Relaxed crystal structures

TlMg4Te30O65 (P1), relaxed in r2SCAN:
{"group": "P1", "cell": {"a": 13.538, "b": 14.121, "c": 17.097, "alpha": 91.17, "beta": 70.18, "gamma": 75.47}, "sites": [["Tl", "1a", 0.0589, 0.2963, 0.0967], ["Tl", "1a", 0.2492, 0.4941, 0.4976], ["Mg", "1a", 0.4499, 0.6925, 0.8967], ["Mg", "1a", 0.648, 0.8916, 0.2962], ["Mg", "1a", 0.8474, 0.0925, 0.6967], ["Mg", "1a", 0.954, 0.7102, 0.8929], ["Mg", "1a", 0.7491, 0.5094, 0.5057], ["Mg", "1a", 0.5559, 0.3066, 0.1009], ["Mg", "1a", 0.3527, 0.107, 0.7048], ["Mg", "1a", 0.1499, 0.9078, 0.3061], ["Te", "1a", 0.838, 0.1686, 0.098], ["Te", "1a", 0.0449, 0.3659, 0.4902], ["Te", "1a", 0.2469, 0.5722, 0.8898], ["Te", "1a", 0.446, 0.767, 0.2948], ["Te", "1a", 0.6456, 0.9695, 0.6918], ["Te", "1a", 0.1588, 0.832, 0.9033], ["Te", "1a", 0.9486, 0.6353, 0.5104], ["Te", "1a", 0.7596, 0.426, 0.1069], ["Te", "1a", 0.556, 0.2291, 0.7102], ["Te", "1a", 0.352, 0.0292, 0.3073], ["Te", "1a", 0.0918, 0.1426, 0.9057], ["Te", "1a", 0.3056, 0.3296, 0.3077], ["Te", "1a", 0.5022, 0.5315, 0.7122], ["Te", "1a", 0.6971, 0.7301, 0.1119], ["Te", "1a", 0.9009, 0.9322, 0.5119], ["Te", "1a", 0.9056, 0.8681, 0.0865], ["Te", "1a", 0.6952, 0.6705, 0.6905], ["Te", "1a", 0.505, 0.4651, 0.2861], ["Te", "1a", 0.3025, 0.2672, 0.8916], ["Te", "1a", 0.0985, 0.0699, 0.4887], ["Te", "1a", 0.1127, 0.0285, 0.1039], ["Te", "1a", 0.3097, 0.224, 0.5051], ["Te", "1a", 0.5041, 0.4326, 0.9095], ["Te", "1a", 0.7109, 0.6315, 0.3064], ["Te", "1a", 0.9057, 0.8321, 0.7076], ["Te", "1a", 0.8958, 0.97, 0.8898], ["Te", "1a", 0.6886, 0.7719, 0.4943], ["Te", "1a", 0.5001, 0.5672, 0.0916], ["Te", "1a", 0.295, 0.3664, 0.6957], ["Te", "1a", 0.088, 0.1671, 0.2932], ["Te", "1a", 0.2499, 0.4218, 0.1323], ["Te", "1a", 0.4603, 0.6198, 0.5189], ["Te", "1a", 0.6512, 0.8208, 0.9164], ["Te", "1a", 0.8614, 0.0195, 0.3166], ["Te", "1a", 0.0502, 0.2175, 0.7107], ["Te", "1a", 0.749, 0.5804, 0.8776], ["Te", "1a", 0.5494, 0.3751, 0.4863], ["Te", "1a", 0.3575, 0.1802, 0.0912], ["Te", "1a", 0.148, 0.9775, 0.6807], ["Te", "1a", 0.9393, 0.7814, 0.283], ["Te", "1a", 0.9813, 0.4797, 0.2931], ["Te", "1a", 0.1815, 0.675, 0.6849], ["Te", "1a", 0.3836, 0.8674, 0.0841], ["Te", "1a", 0.5859, 0.0692, 0.4828], ["Te", "1a", 0.7813, 0.2703, 0.8865], ["Te", "1a", 0.0096, 0.5304, 0.7152], ["Te", "1a", 0.8126, 0.3394, 0.3195], ["Te", "1a", 0.6219, 0.1247, 0.9145], ["Te", "1a", 0.4162, 0.9305, 0.5165], ["Te", "1a", 0.2182, 0.7282, 0.1131], ["Te", "1a", -0.0063, 0.5929, 0.0553], ["Te", "1a", 0.2084, 0.7666, 0.481], ["Te", "1a", 0.4037, 0.9656, 0.8803], ["Te", "1a", 0.6035, 0.1579, 0.2805], ["Te", "1a", 0.8041, 0.3618, 0.6795], ["Te", "1a", 1.0116, 0.4265, 0.9158], ["Te", "1a", 0.7902, 0.236, 0.5231], ["Te", "1a", 0.5992, 0.0299, 0.1199], ["Te", "1a", 0.3957, 0.8377, 0.7214], ["Te", "1a", 0.1927, 0.6449, 0.315], ["O", "1a", 0.0908, 0.4873, 0.1797], ["O", "1a", 0.2822, 0.699, 0.5642], ["O", "1a", 0.4811, 0.8925, 0.9636], ["O", "1a", 0.6786, 0.0929, 0.3653], ["O", "1a", 0.882, 0.2931, 0.7585], ["O", "1a", 0.9112, 0.5094, 0.8273], ["O", "1a", 0.7115, 0.3023, 0.4436], ["O", "1a", 0.5327, 0.0967, 0.0319], ["O", "1a", 0.3185, 0.9059, 0.6382], ["O", "1a", 0.1153, 0.7093, 0.2359], ["O", "1a", 0.3105, 0.6121, 0.124], ["O", "1a", 0.5109, 0.8126, 0.5235], ["O", "1a", 0.7216, 0.0078, 0.9172], ["O", "1a", 0.9088, 0.2201, 0.3227], ["O", "1a", 0.1107, 0.4166, 0.7198], ["O", "1a", 0.6848, 0.3842, 0.8753], ["O", "1a", 0.4846, 0.1841, 0.4776], ["O", "1a", 0.2872, 0.9787, 0.0692], ["O", "1a", 0.0868, 0.7928, 0.6796], ["O", "1a", 0.8902, 0.5979, 0.2834], ["O", "1a", 0.0621, 0.6164, 0.3728], ["O", "1a", 0.2595, 0.8147, 0.7727], ["O", "1a", 0.4625, 0.0098, 0.1704], ["O", "1a", 0.6561, 0.2104, 0.577], ["O", "1a", 0.875, 0.4105, 0.9711], ["O", "1a", 0.9417, 0.379, 0.6212], ["O", "1a", 0.742, 0.1733, 0.2272], ["O", "1a", 0.5401, 0.9855, 0.8279], ["O", "1a", 0.3428, 0.7905, 0.4273], ["O", "1a", 0.1307, 0.6138, 0.0223], ["O", "1a", 0.9614, 0.7671, 0.1693], ["O", "1a", 0.1689, 0.9596, 0.5681], ["O", "1a", 0.354, 0.1738, 0.983], ["O", "1a", 0.5608, 0.3647, 0.3753], ["O", "1a", 0.7548, 0.5677, 0.7669], ["O", "1a", 0.0234, 0.2242, 0.8251], ["O", "1a", 0.836, 0.0332, 0.4304], ["O", "1a", 0.6368, 0.8307, 0.0289], ["O", "1a", 0.4409, 0.6386, 0.6311], ["O", "1a", 0.2632, 0.4446, 0.2356], ["O", "1a", 0.8632, 0.282, 0.1346], ["O", "1a", 0.0843, 0.4736, 0.5244], ["O", "1a", 0.2959, 0.6775, 0.913], ["O", "1a", 0.4955, 0.871, 0.3183], ["O", "1a", 0.6932, 0.0734, 0.7201], ["O", "1a", 0.1075, 0.7308, 0.8756], ["O", "1a", 0.9027, 0.5307, 0.4826], ["O", "1a", 0.7067, 0.3295, 0.0724], ["O", "1a", 0.5058, 0.1261, 0.6843], ["O", "1a", 0.3055, 0.9236, 0.2812], ["O", "1a", 0.0988, 0.2686, 0.9366], ["O", "1a", 0.3231, 0.4355, 0.365], ["O", "1a", 0.5068, 0.6424, 0.7699], ["O", "1a", 0.707, 0.8401, 0.1668], ["O", "1a", 0.9036, 0.0434, 0.5698], ["O", "1a", 0.9113, 0.75, 0.0279], ["O", "1a", 0.6916, 0.5612, 0.6305], ["O", "1a", 0.5024, 0.353, 0.2288], ["O", "1a", 0.3018, 0.1542, 0.8342], ["O", "1a", 0.0936, 0.9577, 0.4333], ["O", "1a", 0.127, 0.139, 0.155], ["O", "1a", 0.317, 0.3494, 0.5357], ["O", "1a", 0.5108, 0.5588, 0.9333], ["O", "1a", 0.7118, 0.7595, 0.3319], ["O", "1a", 0.9079, 0.9594, 0.7344], ["O", "1a", 0.8949, 0.8429, 0.8617], ["O", "1a", 0.6853, 0.6445, 0.4679], ["O", "1a", 0.4948, 0.4417, 0.064], ["O", "1a", 0.2887, 0.2403, 0.6711], ["O", "1a", 0.0716, 0.0411, 0.2839], ["O", "1a", 0.1472, 0.071, 0.9954], ["O", "1a", 0.3492, 0.2339, 0.3881], ["O", "1a", 0.5448, 0.4381, 0.79], ["O", "1a", 0.7495, 0.6373, 0.1879], ["O", "1a", 0.9486, 0.8383, 0.5886], ["O", "1a", 0.8554, 0.9555, 0.0079], ["O", "1a", 0.6488, 0.7665, 0.6122], ["O", "1a", 0.4576, 0.5593, 0.2106], ["O", "1a", 0.2532, 0.3623, 0.8142], ["O", "1a", 0.0503, 0.1652, 0.417], ["O", "1a", 0.9472, 0.078, 0.1279], ["O", "1a", 0.1462, 0.2706, 0.5239], ["O", "1a", 0.3404, 0.4763, 0.93], ["O", "1a", 0.5478, 0.6683, 0.3272], ["O", "1a", 0.7444, 0.8705, 0.7265], ["O", "1a", 0.0586, 0.9341, 0.8731], ["O", "1a", 0.8523, 0.7332, 0.4743], ["O", "1a", 0.6591, 0.5306, 0.0729], ["O", "1a", 0.4552, 0.3288, 0.677], ["O", "1a", 0.2526, 0.1247, 0.2723], ["O", "1a", 0.944, 0.1581, 0.9745], ["O", "1a", 0.1534, 0.354, 0.3698], ["O", "1a", 0.349, 0.546, 0.7684], ["O", "1a", 0.5466, 0.7433, 0.1702], ["O", "1a", 0.7477, 0.9462, 0.5708], ["O", "1a", 0.0556, 0.858, 0.0287], ["O", "1a", 0.8483, 0.6583, 0.6309], ["O", "1a", 0.6584, 0.4486, 0.2278], ["O", "1a", 0.4544, 0.2543, 0.8337], ["O", "1a", 0.2522, 0.0544, 0.429], ["O", "1a", 0.9268, 0.3964, 0.2363], ["O", "1a", 0.1459, 0.5839, 0.6203], ["O", "1a", 0.3567, 0.7667, 0.0223], ["O", "1a", 0.5524, 0.9704, 0.4237], ["O", "1a", 0.7568, 0.1698, 0.8223], ["O", "1a", 0.0454, 0.6296, 0.7737], ["O", "1a", 0.8373, 0.4286, 0.3913], ["O", "1a", 0.6546, 0.2231, 0.9757], ["O", "1a", 0.4481, 0.0262, 0.5792], ["O", "1a", 0.2481, 0.827, 0.176], ["O", "1a", 0.0568, 0.4497, 0.0115], ["O", "1a", 0.2389, 0.6326, 0.4313], ["O", "1a", 0.4265, 0.8294, 0.8375], ["O", "1a", 0.6248, 0.0229, 0.2403], ["O", "1a", 0.8227, 0.227, 0.639], ["O", "1a", 0.9657, 0.5822, 0.9503], ["O", "1a", 0.7656, 0.3717, 0.5665], ["O", "1a", 0.5748, 0.1661, 0.1628], ["O", "1a", 0.37, 0.9735, 0.7642], ["O", "1a", 0.1683, 0.7771, 0.3632], ["O", "1a", 0.2186, 0.2973, 0.1524], ["O", "1a", 0.4028, 0.507, 0.5173], ["O", "1a", 0.6017, 0.7063, 0.9052], ["O", "1a", 0.8039, 0.9067, 0.305], ["O", "1a", 0.0029, 0.1028, 0.6979], ["O", "1a", 0.797, 0.6977, 0.8859], ["O", "1a", 0.5969, 0.4942, 0.4953], ["O", "1a", 0.4162, 0.2897, 0.0884], ["O", "1a", 0.1958, 0.0947, 0.6902], ["O", "1a", 0.9952, 0.8946, 0.2926]]}

TlMg3Te24O52 (R3), no spin, relaxed in r2SCAN:
{"group": "R3", "cell": {"a": 20.586, "c": 19.37}, "sites": [["Tl", "3a", 0, 0, 0.2406], ["Tl", "3a", 0, 0, 0.7541], ["Mg", "9b", 0.4992, -0.0006, 0.2428], ["Mg", "9b", 0.5026, 0.0004, 0.7572], ["Te", "9b", 0.0275, 0.1186, 0.0908], ["Te", "9b", 0.5294, 0.1121, 0.0912], ["Te", "9b", 0.0328, 0.616, 0.0933], ["Te", "9b", 0.5295, 0.6157, 0.0929], ["Te", "9b", 0.9687, 0.8831, 0.9108], ["Te", "9b", 0.4696, 0.884, 0.9053], ["Te", "9b", 0.9705, 0.3864, 0.9056], ["Te", "9b", 0.4677, 0.3852, 0.9093], ["Te", "9b", 0.9528, 0.8784, 0.407], ["Te", "9b", 0.4617, 0.8878, 0.4021], ["Te", "9b", 0.9592, 0.3806, 0.3979], ["Te", "9b", 0.4567, 0.3779, 0.4042], ["Te", "9b", 0.0426, 0.119, 0.5946], ["Te", "9b", 0.5351, 0.1148, 0.6022], ["Te", "9b", 0.0446, 0.62, 0.596], ["Te", "9b", 0.542, 0.619, 0.5924], ["O", "3a", 0, 0, 0.4104], ["O", "3a", 0, 0, 0.5886], ["O", "9b", 0.4994, 0, 0.4092], ["O", "9b", 0.4976, -0.0072, 0.5878], ["O", "9b", 1.0016, 0.8754, 0.5491], ["O", "9b", 0.4984, 0.869, 0.5546], ["O", "9b", 0.998, 0.375, 0.5505], ["O", "9b", 0.5088, 0.3792, 0.5572], ["O", "9b", -0.0037, 0.1264, 0.4592], ["O", "9b", 0.5045, 0.1253, 0.4334], ["O", "9b", 0.0018, 0.6265, 0.4446], ["O", "9b", 0.5002, 0.6255, 0.4436], ["O", "9b", 0.0293, 0.1255, 0.1866], ["O", "9b", 0.5243, 0.0943, 0.1856], ["O", "9b", 0.0243, 0.5953, 0.1873], ["O", "9b", 0.5283, 0.5971, 0.1866], ["O", "9b", 0.9718, 0.8983, 0.8154], ["O", "9b", 0.4881, 0.91, 0.8125], ["O", "9b", 0.9756, 0.4059, 0.8115], ["O", "9b", 0.4729, 0.4018, 0.8145], ["O", "9b", 0.9741, 0.9101, 0.0832], ["O", "9b", 0.4715, 0.906, 0.0733], ["O", "9b", 0.9752, 0.41, 0.0691], ["O", "9b", 0.4724, 0.4112, 0.0699], ["O", "9b", 0.0283, 0.0904, 0.9297], ["O", "9b", 0.5267, 0.0896, 0.929], ["O", "9b", 0.0262, 0.5925, 0.9309], ["O", "9b", 0.5253, 0.5898, 0.9264], ["O", "9b", 0.9719, 0.087, 0.3191], ["O", "9b", 0.4495, 0.0503, 0.3024], ["O", "9b", 0.9519, 0.5545, 0.3073], ["O", "9b", 0.4544, 0.5553, 0.3056], ["O", "9b", 0.0398, 0.9351, 0.6896], ["O", "9b", 0.5458, 0.9427, 0.6926], ["O", "9b", 0.0466, 0.443, 0.6896], ["O", "9b", 0.5391, 0.4439, 0.6954]]}

Mg6OsTe35O78 (P1), relaxed in r2SCAN:
{"group": "P1", "cell": {"a": 10.192, "b": 10.16, "c": 19.139, "alpha": 89.74, "beta": 89.64, "gamma": 119.93}, "sites": [["Os", "1a", 0.9349, 0.768, 0.0995], ["Mg", "1a", 0.0049, 0.0067, 0.2457], ["Mg", "1a", -0.0038, -0.0044, 0.7578], ["Mg", "1a", 0.667, 0.334, 0.5769], ["Mg", "1a", 0.671, 0.3447, 0.0877], ["Mg", "1a", 0.3269, 0.6609, 0.9103], ["Mg", "1a", 0.3376, 0.6706, 0.423], ["Te", "1a", 0.0553, 0.2267, 0.9091], ["Te", "1a", 0.7609, 0.8214, 0.9112], ["Te", "1a", 0.162, 0.9298, 0.9109], ["Te", "1a", 0.7465, 0.5927, 0.2409], ["Te", "1a", 0.4441, 0.1812, 0.2387], ["Te", "1a", 0.8426, 0.286, 0.2405], ["Te", "1a", 0.3979, 0.9003, 0.5755], ["Te", "1a", 0.1023, 0.4972, 0.5753], ["Te", "1a", 0.5043, 0.604, 0.5755], ["Te", "1a", 0.2248, 0.1586, 0.0881], ["Te", "1a", 0.8264, 0.0503, 0.0915], ["Te", "1a", 0.6082, 0.1051, 0.424], ["Te", "1a", 0.9032, 0.5076, 0.4252], ["Te", "1a", 0.5004, 0.4004, 0.4245], ["Te", "1a", 0.2667, 0.4297, 0.7581], ["Te", "1a", 0.5624, 0.8323, 0.7587], ["Te", "1a", 0.1609, 0.7265, 0.7577], ["Te", "1a", 0.0884, 0.2442, 0.4027], ["Te", "1a", 0.7641, 0.8474, 0.4047], ["Te", "1a", 0.1596, 0.9239, 0.4069], ["Te", "1a", 0.7462, 0.5693, 0.7379], ["Te", "1a", 0.4272, 0.1756, 0.7385], ["Te", "1a", 0.8196, 0.2472, 0.7373], ["Te", "1a", 0.4122, 0.9056, 0.0717], ["Te", "1a", 0.0816, 0.5107, 0.0695], ["Te", "1a", 0.4777, 0.5834, 0.0706], ["Te", "1a", 0.9174, 0.7617, 0.5962], ["Te", "1a", 0.2385, 0.1554, 0.5971], ["Te", "1a", 0.8452, 0.0825, 0.5955], ["Te", "1a", 0.5779, 0.0895, 0.9284], ["Te", "1a", 0.8999, 0.486, 0.9257], ["Te", "1a", 0.506, 0.4112, 0.9305], ["Te", "1a", 0.2595, 0.4406, 0.2606], ["Te", "1a", 0.5807, 0.8346, 0.2624], ["Te", "1a", 0.1865, 0.7612, 0.2643], ["O", "1a", 0.0055, 0.0048, 0.4131], ["O", "1a", 0.0003, -0.0004, 0.5883], ["O", "1a", 0.6629, 0.33, 0.7458], ["O", "1a", 0.6616, 0.3315, 0.92], ["O", "1a", 0.3211, 0.6665, 0.0792], ["O", "1a", 0.3453, 0.6762, 0.254], ["O", "1a", 0.0031, 0.253, 0.5525], ["O", "1a", 0.7495, 0.7499, 0.5524], ["O", "1a", 0.2523, 0.9999, 0.5529], ["O", "1a", 0.6601, 0.5819, 0.8852], ["O", "1a", 0.4077, 0.0785, 0.8871], ["O", "1a", 0.9106, 0.3258, 0.8849], ["O", "1a", 0.3442, 0.9306, 0.2211], ["O", "1a", 0.0908, 0.4289, 0.2183], ["O", "1a", 0.6006, 0.6848, 0.2157], ["O", "1a", 1.0032, 0.7517, 0.4496], ["O", "1a", 0.257, 0.2561, 0.4463], ["O", "1a", 0.7513, 0.0038, 0.4485], ["O", "1a", 0.6613, 0.0768, 0.7803], ["O", "1a", 0.9152, 0.5801, 0.7801], ["O", "1a", 0.4117, 0.3309, 0.7817], ["O", "1a", 0.3259, 0.4134, 0.1152], ["O", "1a", 0.5784, 0.9111, 0.1147], ["O", "1a", 0.0679, 0.6742, 0.1065], ["O", "1a", 0.0452, 0.1869, 0.8139], ["O", "1a", 0.8058, 0.8539, 0.8163], ["O", "1a", 0.1313, 0.9398, 0.8157], ["O", "1a", 0.7525, 0.5655, 0.14], ["O", "1a", 0.4815, 0.1992, 0.1432], ["O", "1a", 0.8144, 0.2943, 0.1451], ["O", "1a", 0.3893, 0.8621, 0.4804], ["O", "1a", 0.1444, 0.5283, 0.4801], ["O", "1a", 0.4778, 0.6177, 0.4801], ["O", "1a", 0.9456, 0.7991, 0.1964], ["O", "1a", 0.1892, 0.129, 0.1836], ["O", "1a", 0.8557, 0.0445, 0.1865], ["O", "1a", 0.6168, 0.1441, 0.5191], ["O", "1a", 0.8619, 0.4748, 0.5204], ["O", "1a", 0.5257, 0.3854, 0.5199], ["O", "1a", 0.2749, 0.4686, 0.8531], ["O", "1a", 0.5203, 0.8024, 0.8538], ["O", "1a", 0.1875, 0.7117, 0.8527], ["O", "1a", 0.0483, 0.1762, 0.0687], ["O", "1a", 0.8117, 0.8541, 0.0737], ["O", "1a", 0.1185, 0.9419, 0.063], ["O", "1a", 0.7262, 0.5211, 0.4048], ["O", "1a", 0.4881, 0.2102, 0.4015], ["O", "1a", 0.7995, 0.2829, 0.4019], ["O", "1a", 0.3866, 0.8471, 0.7361], ["O", "1a", 0.1472, 0.5356, 0.7353], ["O", "1a", 0.4577, 0.6076, 0.7362], ["O", "1a", 0.9355, 0.8051, 0.9368], ["O", "1a", 0.1751, 0.1212, 0.9309], ["O", "1a", 0.8656, 0.0481, 0.9327], ["O", "1a", 0.6198, 0.1663, 0.2631], ["O", "1a", 0.8615, 0.4786, 0.261], ["O", "1a", 0.5511, 0.4054, 0.2493], ["O", "1a", 0.2793, 0.483, 0.5969], ["O", "1a", 0.5179, 0.7952, 0.5975], ["O", "1a", 0.207, 0.7225, 0.5973], ["O", "1a", 0.0979, 0.8937, 0.3093], ["O", "1a", 0.1183, 0.2096, 0.3059], ["O", "1a", 0.8036, 0.9192, 0.3086], ["O", "1a", 0.7567, 0.2197, 0.6402], ["O", "1a", 0.7771, 0.5357, 0.6407], ["O", "1a", 0.4618, 0.2418, 0.6412], ["O", "1a", 0.4136, 0.5484, 0.9739], ["O", "1a", 0.4407, 0.8677, 0.9744], ["O", "1a", 0.1226, 0.5703, 0.9719], ["O", "1a", 0.9071, 0.1106, 0.6929], ["O", "1a", 0.8838, 0.7945, 0.6934], ["O", "1a", 0.2013, 0.087, 0.6938], ["O", "1a", 0.5729, 0.4478, 0.0265], ["O", "1a", 0.5543, 0.1284, 0.0254], ["O", "1a", 0.864, 0.4224, 0.0235], ["O", "1a", 0.2495, 0.7852, 0.3606], ["O", "1a", 0.2263, 0.4696, 0.3584], ["O", "1a", 0.5437, 0.7613, 0.3592]]}
